Relaxed structures from a DFT study of the aqueous cleavage of the In-Sb bond of InCl2(H2O)-SbH2 (a cluster model of InSb) by OH⁻; 3 further explicit waters, hydrolysis

They can include metastable forms and fragments. Learned potentials proposed many of the starting structures.

The reactants' complex (2 Cl, 11 H, 1 In, 5 O and 1 Sb atoms, charge -1, singlet), relaxed in B3LYP-D4 in a continuum of water:
20
pbc="F F F"
O 1.686 0.127 0.497
In 0.928 -1.716 -0.227
Cl -0.403 -2.47 1.772
Cl 2.96 -3.13 0.01
Sb -0.55 -1.748 -2.584
O -2.15 1.261 -0.856
O 0.497 1.614 2.343
O 0.573 1.924 -1.282
O -1.903 0.429 1.747
H 2.653 0.105 0.56
H -0.379 1.716 -1.161
H 0.862 -1.381 -3.495
H -0.266 -3.436 -2.765
H -2.1 0.914 0.071
H 0.993 1.068 1.664
H 0.543 2.524 2.014
H -2.279 0.474 -1.407
H 1.032 1.302 -0.667
H -1.609 -0.503 1.756
H -1.088 0.926 2.01

The products' complex (2 Cl, 11 H, 1 In, 5 O and 1 Sb atoms, charge -1, singlet), relaxed in B3LYP-D4 in a continuum of water:
20
pbc="F F F"
O -0.97 0.762 1.573
In -1.584 0.657 -0.685
Cl -3.574 2.003 -0.217
Cl -1.872 0.279 -3.172
Sb 2.109 -1.175 -0.511
O 0.08 1.89 -0.957
O 1.421 2.097 1.287
O -0.711 -1.944 2.01
O -1.936 -1.354 -0.236
H -0.095 1.221 1.642
H -0.812 -0.161 1.894
H 3.007 0.054 -1.31
H 3.124 -2.399 -1.175
H 0.441 1.77 -1.848
H 2.129 1.435 1.312
H 1.058 2.05 0.353
H 0.221 -2.127 1.814
H -1.15 -1.877 1.111
H -1.909 -1.878 -1.051
H 1.022 -1.305 -1.832

An intermediate (2 Cl, 11 H, 1 In, 5 O and 1 Sb atoms, charge -1, singlet), relaxed in B3LYP-D4 in a continuum of water:
20
pbc="F F F"
O 0.793 -0.913 2.325
In -1.043 -0.679 0.978
Cl -1.341 1.648 1.582
Cl -2.258 -2.246 2.371
Sb -1.461 0.932 -3.335
O 0.191 -1.276 -0.566
O 2.592 0.912 1.672
O 2.09 0.562 -0.949
O -2.831 -0.54 -0.473
H 1.49 -0.211 2.134
H 0.592 -0.839 3.272
H -0.306 -0.338 -3.558
H -0.309 1.826 -2.4
H -0.298 -1.134 -1.397
H 2.301 1.79 1.963
H 2.445 0.9 0.687
H 1.624 1.275 -1.415
H 1.388 -0.141 -0.817
H -2.499 -0.112 -1.33
H -3.16 -1.415 -0.745
